Relaxed point defects in La3In5O12 (Ia-3d)

Each is one defect in a periodic cell, named by the atoms that it adds and removes. Nearby atoms may have rearranged, and its site needn't be the most stable one. Unless it was free, the lattice is the bulk crystal's, which may come from another functional.

One interstitial In atom (In21La12O48, charge +2, atomic moments summing to 0.7 μB), loosely relaxed in r2SCAN:
81
Lattice="6.6848 6.6848 -6.6848 6.6848 6.6848 6.6848 6.6848 -6.6848 -6.6848" pbc="T T T"
O 12.824 0.119 -11.201
In 12.07 1.825 -10.321
O 14.496 2.486 -9.905
In 11.574 -0.92 -9.659
O 10.552 0.964 -9.202
In 13.541 3.451 -8.317
O 9.289 3.654 -8.05
O 8.676 -0.293 -7.46
O 12.661 2.046 -7.077
O 14.195 4.775 -6.964
O 7.355 -4.635 -6.832
In 10.096 -1.589 -6.728
La 10.065 1.687 -6.689
In 10.041 5.024 -6.704
La 16.686 5.029 -6.705
In 19.998 6.647 -6.658
O 7.529 2.088 -6.394
O 11.423 -0.276 -5.911
O 8.686 6.382 -5.936
O 15.332 7.095 -5.89
O 9.366 -2.98 -5.423
O 15.799 2.935 -5.403
O 10.825 3.676 -5.375
La 7.004 -2.824 -5.173
In 6.674 3.356 -5.028
La 13.328 3.366 -5.006
O 7.017 -0.569 -4.671
O 13.667 0.825 -4.651
O 13.028 5.929 -4.681
O 16.813 5.237 -4.277
O 9.747 1.336 -4.161
O 10.302 8.008 -4.146
O 5.309 2.616 -3.665
O 8.035 4.074 -3.666
O 14.729 9.26 -3.679
La 11.695 -0.022 -3.364
La 5.022 0.189 -3.352
In 10.053 3.331 -3.361
In 16.556 3.264 -3.425
La 8.361 6.573 -3.361
La 15.023 6.698 -3.391
In 10.04 9.993 -3.364
In 8.389 0.104 -3.282
In 11.683 6.703 -3.344
O 5.379 -2.711 -3.061
O 12.016 2.508 -3.023
O 14.613 4.103 -2.984
O 9.614 -1.389 -2.605
O 10.362 5.336 -2.568
O 2.98 1.396 -2.439
O 13.033 7.56 -2.065
O 7.003 0.853 -1.987
O 6.585 5.805 -1.888
La 13.33 10.05 -1.665
La 6.827 3.314 -1.622
In 13.291 3.285 -1.647
O 4.239 4.073 -1.628
O 10.76 9.726 -1.365
O 9.313 3.052 -1.303
O 4.67 -0.302 -0.832
O 11.333 0.31 -0.814
O 8.763 6.987 -0.823
O 12.57 4.773 -0.38
La 10.048 5.076 -0.059
In 13.369 6.83 -0.069
In 6.65 0.06 0.021
La 3.295 1.638 0.037
In 10.051 1.677 0.025
In 6.771 6.718 0.042
In 10.049 8.366 -0.02
O 5.789 2.078 0.296
O 12.536 11.303 0.261
O 7.576 4.663 0.409
O 11.408 7.068 0.785
O 10.933 2.888 1.488
In 6.651 3.346 1.676
O 9.748 5.55 2.509
O 5.341 4.14 3.029
In 9.834 3.637 3.301
In 8.328 6.777 3.374
O 7.024 5.907 4.687

O in place of one La atom (In20La11O49, charge +1, atomic moments summing to 1.7 μB), loosely relaxed in r2SCAN:
80
Lattice="6.6848 6.6848 -6.6848 6.6848 6.6848 6.6848 6.6848 -6.6848 -6.6848" pbc="T T T"
O 12.78 0.988 -11.52
In 11.825 -0.004 -9.973
In 10.04 3.297 -10.025
O 14.645 2.828 -9.776
O 10.395 1.296 -9.234
In 13.298 3.355 -8.359
O 9.241 3.619 -8.041
O 8.705 -0.392 -7.471
O 7.429 -4.613 -7.043
O 12.565 1.993 -7.018
O 14.179 4.65 -7.022
In 10.108 -1.723 -6.712
La 10.035 1.636 -6.708
In 10.02 4.993 -6.736
La 16.718 5.035 -6.664
In 13.365 6.605 -6.657
O 7.473 2.001 -6.432
O 8.649 6.387 -6.185
O 11.36 -0.348 -5.863
O 15.368 7.056 -5.918
O 9.344 -3.105 -5.357
O 10.817 3.671 -5.391
O 15.955 3.056 -5.349
In 6.664 3.327 -5.081
La 6.745 -3.231 -5.026
La 13.422 3.306 -5.028
O 7.024 -0.733 -4.654
O 13.655 0.793 -4.669
O 13.134 5.735 -4.654
O 9.703 1.301 -4.172
O 17.117 5.378 -4.118
O 9.806 7.556 -3.871
O 5.365 2.539 -3.699
O 8.031 3.931 -3.701
In 11.925 7.073 -3.734
O 14.713 9.239 -3.681
La 11.685 0.012 -3.364
In 3.398 3.347 -3.353
In 10.013 3.293 -3.444
In 9.913 -3.158 -3.277
La 5.016 0.016 -3.334
In 8.31 0.096 -3.281
La 15.14 6.634 -3.315
O 12.019 2.637 -3.051
O 9.293 6.548 -3.136
O 5.311 -2.512 -3.039
O 14.782 4.12 -2.989
O 10.34 5.709 -2.766
O 3.008 1.31 -2.598
O 9.681 -1.202 -2.485
O 13.038 7.521 -2.093
O 7.004 0.896 -1.883
O 6.193 5.765 -1.862
La 6.786 3.466 -1.787
In 13.348 3.42 -1.699
La 13.397 10.046 -1.695
O 9.385 3.156 -1.375
O 10.766 9.694 -1.373
O 4.211 3.545 -1.302
O 4.696 -0.329 -0.809
O 11.362 0.349 -0.826
O 8.721 6.89 -0.468
O 12.519 4.751 -0.37
In 13.35 0.012 -0.1
La 3.185 1.627 -0.146
In 10.025 1.697 -0.062
In 6.677 6.663 0.001
In 13.361 6.713 -0.037
In 10.033 8.364 0.006
La 10.017 5.038 0.125
O 7.413 4.522 0.33
O 12.562 11.375 0.286
O 11.397 7.045 0.815
O 5.513 1.589 1.15
O 10.891 2.93 1.352
In 6.609 3.287 1.702
O 9.712 5.327 2.531
O 5.273 4.094 3.048
In 8.347 6.663 3.287
O 6.977 5.868 4.589

O in place of one La atom (In20La11O49, charge -1), loosely relaxed in r2SCAN:
80
Lattice="6.6848 6.6848 -6.6848 6.6848 6.6848 6.6848 6.6848 -6.6848 -6.6848" pbc="T T T"
O 12.682 0.937 -11.61
In 11.834 -0.017 -10.057
In 10.025 3.29 -9.973
O 14.699 2.781 -9.752
O 10.369 1.28 -9.241
In 13.376 3.367 -8.351
O 9.23 3.621 -7.988
O 8.675 -0.345 -7.523
O 7.476 -4.653 -7.063
O 12.588 2.001 -7.021
O 14.16 4.683 -6.97
In 10.048 -1.686 -6.781
In 13.25 -0.046 -6.696
La 9.987 1.643 -6.699
In 10.037 5.006 -6.686
La 16.719 5.026 -6.699
In 6.702 6.677 -6.688
O 7.446 1.963 -6.405
O 8.704 6.401 -6.123
O 11.287 -0.328 -5.861
O 15.419 6.998 -5.897
O 9.197 -2.954 -5.413
O 15.925 2.995 -5.412
O 10.791 3.668 -5.318
La 6.711 -3.413 -5.005
In 6.691 3.305 -5.043
La 13.352 3.352 -5.033
O 6.96 -0.804 -4.708
O 13.716 0.787 -4.741
O 12.988 5.904 -4.66
O 10.752 8.338 -4.383
O 9.705 1.26 -4.175
O 17.06 5.34 -4.139
O 5.328 2.518 -3.721
O 14.671 9.213 -3.665
O 8.027 3.87 -3.639
In 10.014 -3.312 -3.402
In 8.346 -0.069 -3.395
In 9.966 3.226 -3.355
La 15.071 6.665 -3.352
In 11.635 6.841 -3.409
La 5.015 -0.015 -3.293
La 11.692 -0.03 -3.345
O 14.697 4.121 -3.074
O 5.314 -2.554 -2.981
O 12.006 2.623 -3.041
O 3.014 1.315 -2.612
O 9.72 -1.331 -2.547
O 10.163 5.721 -2.311
O 9.013 6.667 -2.296
O 7.036 0.744 -2.048
O 13.008 7.448 -2.007
O 6.056 5.739 -1.827
La 6.692 3.389 -1.709
In 13.376 3.371 -1.691
La 13.377 10.039 -1.696
O 4.09 3.584 -1.366
O 10.853 9.701 -1.387
O 9.373 3.05 -1.294
O 11.359 0.293 -0.881
O 8.748 7.023 -0.877
O 4.713 -0.348 -0.792
O 12.498 4.666 -0.371
In 6.712 0.014 -0.013
In 10.13 1.64 0.04
La 3.305 1.66 -0.002
In 13.346 6.635 -0.026
In 10.177 8.399 -0.004
O 6.023 2.032 0.202
La 9.991 4.933 0.199
O 12.577 11.332 0.31
O 7.494 4.712 0.386
O 11.316 6.954 0.806
O 10.759 3.046 1.381
In 6.621 3.301 1.668
O 9.683 5.318 2.614
O 5.378 4.225 3.011
In 8.331 6.68 3.338
In 10.033 10.015 3.304
O 6.987 5.882 4.652

O in place of one La atom (In20La11O49, charge -3), loosely relaxed in r2SCAN:
80
Lattice="6.6848 6.6848 -6.6848 6.6848 6.6848 6.6848 6.6848 -6.6848 -6.6848" pbc="T T T"
O 12.438 1.05 -11.801
In 11.745 0.061 -10.184
O 14.676 2.765 -9.775
O 10.384 1.373 -9.302
In 13.392 3.381 -8.345
O 12.289 -0.743 -8.214
O 9.263 3.648 -7.994
O 8.768 -0.297 -7.493
O 7.483 -4.639 -7.063
O 12.621 2.057 -6.976
O 14.194 4.698 -6.976
In 10.171 -1.65 -6.78
In 6.722 0.019 -6.699
La 10.072 1.674 -6.685
In 10.043 5.018 -6.662
La 16.705 5.027 -6.699
In 13.408 6.698 -6.658
O 7.489 2.021 -6.405
O 8.672 6.392 -6.11
O 15.463 7.037 -5.865
O 11.375 -0.289 -5.811
O 9.28 -2.937 -5.413
O 15.929 3.047 -5.341
O 10.859 3.668 -5.346
La 6.724 -3.309 -5.016
In 6.691 3.345 -5.016
La 13.381 3.378 -4.993
O 7.023 -0.732 -4.671
O 13.047 5.93 -4.656
O 13.709 0.839 -4.613
O 10.618 8.188 -4.28
O 9.78 1.28 -4.163
O 17.02 5.358 -4.123
O 5.337 2.505 -3.713
O 8.104 3.682 -3.643
O 14.689 9.264 -3.647
In 3.344 -3.295 -3.325
La 5.02 0.002 -3.345
In 8.396 0.009 -3.348
La 11.705 -0.035 -3.347
In 10.1 3.287 -3.291
In 3.37 3.355 -3.336
In 11.57 6.686 -3.344
La 15.04 6.706 -3.344
O 5.349 -2.506 -2.977
O 12.105 2.487 -3.027
O 14.707 4.165 -3.019
O 6.56 5.484 -2.684
O 3.038 1.341 -2.563
O 9.701 -1.357 -2.546
O 10.724 5.12 -2.401
O 7.032 0.743 -2.009
O 13.03 7.463 -2.029
La 6.795 3.268 -1.691
In 13.341 3.411 -1.679
La 13.365 10.015 -1.678
O 4.123 3.553 -1.337
O 10.824 9.703 -1.332
O 9.354 2.911 -1.244
O 11.345 0.259 -0.922
O 4.717 -0.341 -0.771
O 8.701 7.006 -0.569
O 12.681 4.7 -0.256
La 10.011 5.032 -0.072
In 13.377 0.014 -0.05
La 3.327 1.664 0.045
In 10.058 8.372 0.034
In 6.752 6.731 0.104
In 10.279 1.651 0.164
O 5.973 1.999 0.288
O 7.466 4.667 0.317
O 12.575 11.362 0.339
O 11.407 7.026 0.787
O 10.766 3.226 1.355
In 6.666 3.327 1.665
O 9.698 5.398 2.602
O 5.368 4.157 3.02
In 3.332 3.326 3.308
In 8.357 6.709 3.395
O 7.007 5.838 4.658

O in place of one La atom (In20La11O49, charge -5), loosely relaxed in r2SCAN:
80
Lattice="6.6848 6.6848 -6.6848 6.6848 6.6848 6.6848 6.6848 -6.6848 -6.6848" pbc="T T T"
O 12.638 0.951 -11.586
In 11.788 0 -10.03
O 14.728 2.851 -9.709
O 10.335 1.33 -9.272
In 13.339 3.349 -8.343
O 9.216 3.654 -8.011
O 8.691 -0.299 -7.49
O 7.32 -4.549 -7.13
O 12.571 1.982 -7.011
O 14.15 4.651 -6.967
In 10.029 -1.668 -6.746
La 10.021 1.667 -6.7
La 16.703 5.02 -6.674
In 13.346 6.649 -6.69
In 9.971 5.03 -6.64
O 7.468 2.034 -6.414
O 8.663 6.507 -6.337
O 11.279 -0.31 -5.852
O 15.374 6.988 -5.889
O 9.236 -2.988 -5.378
O 15.9 3.034 -5.368
O 10.82 3.65 -5.392
La 6.733 -3.412 -4.995
In 6.643 3.326 -5.038
La 13.345 3.317 -4.976
O 13.664 0.777 -4.674
O 13.002 5.939 -4.673
O 7.017 -0.694 -4.649
O 11.29 8.606 -4.422
O 9.712 1.35 -4.175
O 17.019 5.358 -4.109
O 5.293 2.565 -3.69
O 8.027 3.801 -3.664
O 14.618 9.228 -3.678
In 10.07 10.001 -3.358
La 5.019 0.001 -3.347
In 8.401 0.016 -3.346
La 11.686 0.006 -3.345
In 16.654 3.349 -3.341
In 10.071 3.401 -3.335
O 9.493 6.592 -3.33
In 11.447 6.677 -3.342
La 14.945 6.684 -3.344
O 12.076 2.357 -3.13
O 5.303 -2.571 -3.005
O 14.623 4.141 -3.014
O 3.02 1.32 -2.597
O 9.702 -1.333 -2.517
O 11.326 4.745 -2.249
O 7.013 0.705 -2.035
O 13 7.432 -2.02
O 5.947 5.733 -1.787
La 6.727 3.409 -1.694
In 13.073 3.539 -1.709
La 13.345 10.052 -1.714
O 9.235 2.996 -1.315
O 4.009 3.581 -1.332
O 10.814 9.723 -1.303
O 4.684 -0.407 -0.818
O 11.281 0.313 -0.837
O 8.661 6.866 -0.343
La 10.061 5.031 -0.071
In 9.972 8.342 -0.05
In 13.318 0.095 -0.044
La 3.369 1.664 0.046
O 5.98 1.974 0.028
O 12.683 4.707 -0.023
In 6.633 6.586 0.041
In 13.349 6.719 -0.003
In 10.026 1.672 0.05
O 12.568 11.385 0.317
O 7.311 4.541 0.443
O 11.373 7.095 0.807
O 10.696 3.107 1.321
In 6.373 3.136 1.709
O 9.711 5.364 2.589
O 5.388 4.33 3.12
In 9.971 3.336 3.331
In 8.331 6.682 3.336
O 6.982 5.906 4.67

O in place of one La atom (In20La11O49, charge +2, atomic moments summing to 2.6 μB), loosely relaxed in r2SCAN:
80
Lattice="6.6848 6.6848 -6.6848 6.6848 6.6848 6.6848 6.6848 -6.6848 -6.6848" pbc="T T T"
O 12.859 0.973 -11.497
In 11.8 0.012 -10.025
In 10.028 3.305 -10.021
O 14.653 2.826 -9.77
O 10.398 1.294 -9.236
In 13.292 3.338 -8.357
O 9.236 3.626 -8.036
O 8.686 -0.379 -7.465
O 7.435 -4.61 -7.041
O 12.57 1.966 -7.021
O 14.175 4.638 -7.026
In 10.06 -1.694 -6.663
La 10.023 1.651 -6.705
In 10.043 4.999 -6.745
La 16.716 5.024 -6.674
In 13.369 6.592 -6.655
O 7.459 2.002 -6.418
O 8.685 6.414 -6.202
O 11.357 -0.339 -5.852
O 15.366 7.047 -5.917
O 9.343 -3.118 -5.355
O 15.95 3.04 -5.363
O 10.817 3.672 -5.393
In 6.664 3.337 -5.066
La 6.731 -3.232 -5.028
La 13.425 3.305 -5.02
O 7.006 -0.734 -4.66
O 13.139 5.729 -4.654
O 13.671 0.795 -4.643
O 9.699 1.309 -4.171
O 17.118 5.373 -4.135
O 9.809 7.567 -3.882
O 5.379 2.538 -3.674
O 8.033 3.949 -3.678
In 11.926 7.078 -3.744
O 14.71 9.245 -3.681
In 3.408 3.348 -3.382
In 10.02 3.294 -3.446
In 9.921 -3.161 -3.276
La 5.004 0.008 -3.343
La 11.693 0.024 -3.34
In 8.317 0.078 -3.304
La 15.122 6.635 -3.312
O 9.3 6.549 -3.151
O 5.307 -2.519 -3.034
O 12.017 2.642 -3.044
O 14.801 4.119 -2.981
O 10.347 5.7 -2.782
O 3.021 1.343 -2.577
O 9.687 -1.206 -2.49
O 13.032 7.526 -2.102
O 7.018 0.873 -1.891
O 6.114 5.724 -1.851
La 6.851 3.339 -1.773
In 13.354 3.428 -1.7
La 13.389 10.045 -1.688
O 9.38 3.133 -1.373
O 10.764 9.687 -1.378
O 4.278 3.666 -1.31
O 4.705 -0.32 -0.822
O 11.373 0.346 -0.806
O 8.67 6.881 -0.536
O 12.509 4.748 -0.369
La 3.192 1.637 -0.155
In 13.371 0.009 -0.095
In 10.028 1.688 -0.047
In 13.338 6.718 -0.042
In 9.992 8.352 -0.035
La 10.017 5.027 0.125
In 6.672 6.654 0.066
O 7.393 4.52 0.307
O 12.578 11.387 0.301
O 11.356 7.038 0.786
O 5.517 1.601 1.131
O 10.881 2.939 1.356
In 6.604 3.298 1.707
O 9.706 5.336 2.528
O 5.271 4.107 3.049
In 8.364 6.674 3.319
O 6.987 5.871 4.603

O in place of one La atom (In20La11O49, charge -2, atomic moments summing to 0.9 μB), loosely relaxed in r2SCAN:
80
Lattice="6.6848 6.6848 -6.6848 6.6848 6.6848 6.6848 6.6848 -6.6848 -6.6848" pbc="T T T"
O 12.611 0.975 -11.66
In 10.046 -3.305 -10.035
In 11.86 0.023 -10.048
In 10.016 3.341 -9.994
O 14.65 2.793 -9.769
O 10.388 1.323 -9.252
In 13.347 3.385 -8.354
O 9.23 3.642 -8.003
O 8.69 -0.323 -7.52
O 7.469 -4.638 -7.071
O 12.553 2.045 -7.014
O 14.171 4.695 -6.99
In 10.054 -1.664 -6.752
In 13.34 0.007 -6.703
La 10.028 1.654 -6.722
In 10.031 5.011 -6.676
La 16.721 5.042 -6.689
O 7.461 1.986 -6.429
O 8.681 6.406 -6.153
O 11.349 -0.322 -5.898
O 15.434 7.022 -5.898
O 9.194 -2.947 -5.406
O 15.927 3.092 -5.352
O 10.799 3.658 -5.335
In 6.659 3.292 -5.054
La 6.681 -3.362 -5.02
La 13.363 3.355 -5.024
O 6.978 -0.79 -4.706
O 13.028 5.913 -4.688
O 13.633 0.837 -4.649
O 10.579 8.263 -4.35
O 9.72 1.221 -4.197
O 17.075 5.387 -4.105
O 5.326 2.544 -3.691
O 8.038 3.783 -3.673
O 14.671 9.223 -3.654
In 11.662 6.854 -3.473
In 9.975 -3.336 -3.372
In 8.346 -0.069 -3.373
La 11.698 -0.051 -3.367
In 9.991 3.173 -3.352
La 15.093 6.684 -3.357
La 5.003 0.012 -3.333
O 5.307 -2.506 -2.992
O 12.023 2.607 -3.039
O 14.695 4.161 -3.044
O 3.01 1.351 -2.602
O 10.417 5.376 -2.55
O 9.705 -1.346 -2.534
O 9.1 5.836 -2.379
O 7.022 0.753 -2.048
O 13.003 7.446 -2.042
O 6.143 5.775 -1.868
La 6.731 3.421 -1.699
In 13.359 3.394 -1.69
La 13.359 10.04 -1.691
O 10.827 9.702 -1.355
O 9.344 3.007 -1.293
O 4.109 3.618 -1.346
O 11.354 0.31 -0.906
O 4.697 -0.336 -0.79
O 12.528 4.695 -0.353
O 8.678 7.047 -0.403
In 6.713 0.021 -0.026
In 13.369 0.006 -0.024
La 3.295 1.673 -0.005
In 13.348 6.67 -0.034
In 10.079 8.413 0.043
In 10.17 1.668 0.072
La 9.932 5.036 0.089
O 5.979 2.014 0.238
O 12.569 11.346 0.313
O 7.461 4.661 0.373
O 11.378 7.026 0.809
O 10.738 3.128 1.368
In 6.633 3.302 1.672
O 9.67 5.366 2.592
O 5.346 4.169 3.014
In 8.325 6.722 3.333
O 6.991 5.864 4.64

O in place of one La atom (In20La11O49, charge -4, atomic moments summing to 0.9 μB), loosely relaxed in r2SCAN:
80
Lattice="6.6848 6.6848 -6.6848 6.6848 6.6848 6.6848 6.6848 -6.6848 -6.6848" pbc="T T T"
O 12.72 0.955 -11.521
In 11.79 0.007 -10.006
O 14.757 2.747 -9.728
O 10.333 1.329 -9.242
In 13.382 3.322 -8.363
O 9.226 3.708 -7.952
O 8.652 -0.31 -7.481
O 7.302 -4.518 -7.119
O 12.645 1.931 -7.058
O 14.163 4.646 -6.987
In 10.017 -1.645 -6.723
La 10.039 1.668 -6.721
La 16.7 5.046 -6.656
In 13.355 6.648 -6.691
In 10.04 5.034 -6.511
O 7.423 2.044 -6.405
O 8.637 6.529 -6.337
O 11.312 -0.305 -5.863
O 15.366 7.011 -5.887
O 10.953 3.476 -5.469
O 9.234 -2.975 -5.366
O 15.898 3.049 -5.339
La 6.718 -3.394 -4.994
In 6.594 3.327 -5.015
La 13.373 3.288 -5.004
O 13.708 0.776 -4.677
O 13.055 5.924 -4.679
O 6.997 -0.698 -4.642
O 9.912 5.699 -4.405
O 11.101 8.513 -4.299
O 9.718 1.367 -4.179
O 17.011 5.378 -4.087
O 5.26 2.552 -3.664
O 7.972 3.746 -3.619
O 14.603 9.246 -3.623
In 8.37 0.082 -3.356
La 11.673 0.056 -3.351
In 10.049 3.47 -3.413
In 11.526 6.682 -3.406
In 10.046 -3.265 -3.33
La 5.003 0.003 -3.305
In 16.643 3.367 -3.313
La 14.969 6.693 -3.326
In 16.659 10.031 -3.292
O 12.037 2.456 -3.092
O 5.325 -2.569 -2.992
O 14.612 4.16 -2.999
O 3.003 1.336 -2.555
O 9.679 -1.271 -2.516
O 11.166 4.95 -2.26
O 7.003 0.757 -2.006
O 12.957 7.444 -2.009
O 6.025 5.717 -1.815
La 6.717 3.39 -1.664
In 13.062 3.585 -1.705
La 13.349 10.088 -1.663
O 9.265 3.064 -1.322
O 4.022 3.611 -1.313
O 10.79 9.739 -1.281
O 4.68 -0.379 -0.791
O 11.274 0.34 -0.82
O 8.718 6.89 -0.581
O 12.595 4.716 -0.055
In 13.286 0.122 -0.022
La 3.338 1.693 0.011
In 9.998 1.703 0.03
In 6.682 6.588 0.016
In 13.315 6.728 0.009
In 9.977 8.36 0.01
O 5.932 1.976 0.138
La 10.01 5.011 0.066
O 12.545 11.411 0.352
O 7.368 4.554 0.474
O 11.342 7.082 0.857
O 10.688 3.068 1.379
In 6.386 3.154 1.747
O 9.692 5.369 2.629
O 5.358 4.323 3.099
In 8.321 6.685 3.407
O 6.932 5.922 4.691

O in place of one In atom (In19La12O49, charge +1, atomic moments summing to 1.7 μB), loosely relaxed in r2SCAN:
80
Lattice="6.6848 6.6848 -6.6848 6.6848 6.6848 6.6848 6.6848 -6.6848 -6.6848" pbc="T T T"
O 13.065 0.812 -11.318
In 11.67 0.001 -10.025
In 10.023 3.303 -9.999
O 14.847 2.499 -9.722
O 10.298 1.301 -9.225
In 13.443 3.285 -8.39
O 9.228 3.705 -7.993
O 8.569 -0.378 -7.502
O 12.589 1.985 -7.057
O 14.209 4.67 -7.096
O 7.487 -4.634 -7.028
La 10.017 1.656 -6.756
In 9.97 -1.686 -6.687
La 16.71 5.056 -6.658
In 13.356 6.672 -6.694
In 6.714 -6.636 -6.648
In 6.652 -0.061 -6.6
In 10.042 5.036 -6.635
O 7.353 1.966 -6.497
O 11.318 -0.322 -5.96
O 15.377 7.068 -5.932
O 8.783 6.468 -5.818
O 15.925 3.02 -5.379
O 10.804 3.606 -5.392
O 9.39 -3.146 -5.317
La 13.358 3.382 -5.05
La 6.695 -3.385 -5.013
In 6.681 3.297 -5.05
O 13.165 5.794 -4.778
O 13.68 0.765 -4.696
O 7.035 -0.849 -4.632
O 9.66 1.292 -4.203
O 16.981 5.39 -4.152
O 5.353 2.551 -3.681
O 8.036 4.105 -3.721
O 10.828 7.879 -3.629
O 14.656 9.218 -3.623
La 11.71 0.045 -3.358
In 10.018 3.247 -3.414
In 16.704 3.359 -3.39
La 14.906 6.626 -3.444
In 10.079 -3.226 -3.27
La 5.017 -0.035 -3.326
In 8.342 0.013 -3.297
La 8.386 6.642 -3.305
O 11.72 6.977 -3.064
O 5.39 -2.633 -3.038
O 12.021 2.521 -3.041
O 14.685 4.1 -3.036
O 3.032 1.34 -2.584
O 9.735 -1.262 -2.524
O 10.231 5.155 -2.416
O 12.654 7.547 -2.186
O 6.4 5.894 -2.057
O 6.982 0.816 -2.003
La 6.68 3.356 -1.688
In 13.323 3.366 -1.695
La 13.391 10.201 -1.678
O 9.23 3.038 -1.37
O 4.112 3.714 -1.385
O 10.848 9.798 -1.286
O 4.663 -0.337 -0.846
O 11.396 0.353 -0.787
O 8.709 7 -0.79
O 12.55 4.664 -0.298
La 3.357 1.681 -0.182
In 10.052 1.697 -0.029
In 6.674 6.669 -0.016
In 10.045 8.371 -0.039
La 9.991 5.007 0.103
O 5.833 2.013 0.294
O 7.456 4.653 0.335
O 12.639 11.416 0.36
O 11.347 7.001 0.802
O 10.809 3.012 1.351
In 6.656 3.291 1.669
O 9.71 5.328 2.6
O 5.376 4.192 3.018
In 8.357 6.699 3.314
O 7.04 5.949 4.703

O in place of one In atom (In19La12O49, charge -1), loosely relaxed in r2SCAN:
80
Lattice="6.6848 6.6848 -6.6848 6.6848 6.6848 6.6848 6.6848 -6.6848 -6.6848" pbc="T T T"
O 13.052 0.82 -11.333
In 11.684 -0.002 -10.025
O 14.856 2.501 -9.724
O 10.318 1.314 -9.231
In 13.445 3.244 -8.401
O 9.237 3.706 -8.017
O 8.585 -0.374 -7.52
O 14.22 4.643 -7.131
O 7.5 -4.641 -7.035
O 12.568 1.99 -7.041
In 9.961 -1.687 -6.709
In 13.338 -0.027 -6.688
La 10.001 1.663 -6.738
La 16.707 5.038 -6.659
In 13.345 6.632 -6.697
In 10.031 5.022 -6.633
In 6.722 6.723 -6.63
O 7.427 1.985 -6.458
O 11.293 -0.318 -5.958
O 15.364 7.015 -5.916
O 8.795 6.467 -5.826
O 15.926 3.011 -5.392
O 10.769 3.598 -5.376
O 9.402 -3.15 -5.343
In 6.645 3.281 -5.058
La 6.716 -3.389 -5.023
La 13.33 3.415 -5.045
O 13.179 5.743 -4.787
O 7.048 -0.828 -4.692
O 13.654 0.748 -4.678
O 9.676 1.325 -4.161
O 17.002 5.37 -4.15
O 5.324 2.508 -3.696
O 7.967 4.074 -3.734
O 11.088 8.128 -3.708
O 14.677 9.242 -3.667
La 14.82 6.63 -3.453
La 5.014 -0.058 -3.376
In 16.701 3.348 -3.398
In 16.716 9.988 -3.351
In 8.346 0.011 -3.324
La 11.7 0.063 -3.334
In 9.989 3.329 -3.337
La 8.514 6.591 -3.253
O 5.407 -2.641 -3.056
O 12.005 2.546 -3.028
O 14.693 4.083 -3.038
O 9.733 -1.288 -2.557
O 3.025 1.327 -2.589
O 11.469 7.302 -2.595
O 10.061 5.197 -2.386
O 12.831 7.624 -2.082
O 6.949 0.748 -2.031
O 6.408 5.898 -2.047
La 6.703 3.333 -1.706
In 13.33 3.355 -1.7
La 13.402 10.168 -1.692
O 4.11 3.7 -1.39
O 9.141 2.872 -1.337
O 10.877 9.826 -1.255
O 4.655 -0.364 -0.855
O 11.399 0.333 -0.775
O 8.666 7.036 -0.735
O 12.578 4.652 -0.305
La 3.377 1.661 -0.177
La 9.995 4.989 -0.071
In 10.067 8.365 -0.06
In 10.043 1.652 0.02
In 13.316 6.664 -0.011
O 5.854 1.996 0.244
O 7.423 4.632 0.314
O 12.638 11.405 0.343
O 11.35 6.995 0.782
O 10.829 3.018 1.323
In 6.615 3.267 1.662
O 9.718 5.326 2.581
O 5.418 4.271 3.009
In 8.357 6.673 3.302
In 3.443 3.406 3.399
O 7.056 5.963 4.724

O in place of one In atom (In19La12O49, charge -3), loosely relaxed in r2SCAN:
80
Lattice="6.6848 6.6848 -6.6848 6.6848 6.6848 6.6848 6.6848 -6.6848 -6.6848" pbc="T T T"
O 12.993 0.822 -11.367
In 11.691 0.012 -10.003
In 10.038 3.341 -9.979
O 14.759 2.549 -9.699
O 10.34 1.342 -9.202
In 13.397 3.294 -8.366
O 9.284 3.696 -7.951
O 8.705 -0.331 -7.43
O 14.234 4.656 -7.108
O 7.477 -4.685 -7.003
O 12.583 2.011 -6.999
In 10.043 -1.673 -6.695
La 10.008 1.685 -6.685
In 20.006 6.675 -6.672
La 16.67 5.034 -6.632
In 13.327 6.646 -6.621
In 10.077 5.051 -6.54
O 7.535 2.029 -6.253
O 11.374 -0.324 -5.888
O 8.566 6.28 -5.946
O 15.366 7.016 -5.877
O 9.226 -2.961 -5.336
O 15.94 3.014 -5.337
O 10.826 3.606 -5.309
La 6.715 -3.392 -4.999
In 6.673 3.388 -4.999
La 13.383 3.399 -4.993
O 13.263 5.659 -4.762
O 7.013 -0.755 -4.654
O 13.707 0.752 -4.671
O 10.889 6.965 -4.743
O 10.093 8.143 -4.299
O 9.735 1.343 -4.096
O 17.043 5.346 -4.118
O 5.362 2.55 -3.652
O 8.031 4.088 -3.658
O 14.713 9.294 -3.668
In 10.016 -3.249 -3.321
La 5.017 -0.023 -3.332
La 11.71 0.017 -3.338
In 8.349 0.056 -3.319
In 10.063 3.348 -3.272
In 3.362 3.357 -3.322
La 8.619 6.565 -3.335
La 14.755 6.67 -3.319
O 5.39 -2.591 -3.037
O 12.063 2.517 -2.978
O 14.737 4.09 -2.946
O 3.032 1.334 -2.558
O 9.716 -1.269 -2.548
O 10.204 5.219 -2.316
O 6.978 0.771 -1.979
O 6.384 5.889 -2.013
O 13.178 7.641 -1.897
La 6.714 3.334 -1.666
La 13.36 9.943 -1.656
In 13.361 3.36 -1.637
O 9.172 2.901 -1.298
O 4.163 3.652 -1.312
O 10.774 9.754 -1.332
O 4.689 -0.392 -0.868
O 11.338 0.328 -0.772
O 8.694 7.041 -0.756
O 12.62 4.665 -0.247
La 3.357 1.62 0.021
La 10.051 5.015 -0.043
In 6.694 6.688 -0.011
In 13.367 6.717 -0.005
In 10.052 8.368 -0.01
In 10.024 1.664 0.078
O 5.932 2.027 0.286
O 7.476 4.676 0.331
O 12.523 11.335 0.317
O 11.361 7.025 0.818
O 10.822 3.041 1.356
In 6.677 3.336 1.67
O 9.721 5.349 2.615
O 5.342 4.13 3.011
In 8.36 6.678 3.372
O 6.966 5.918 4.665
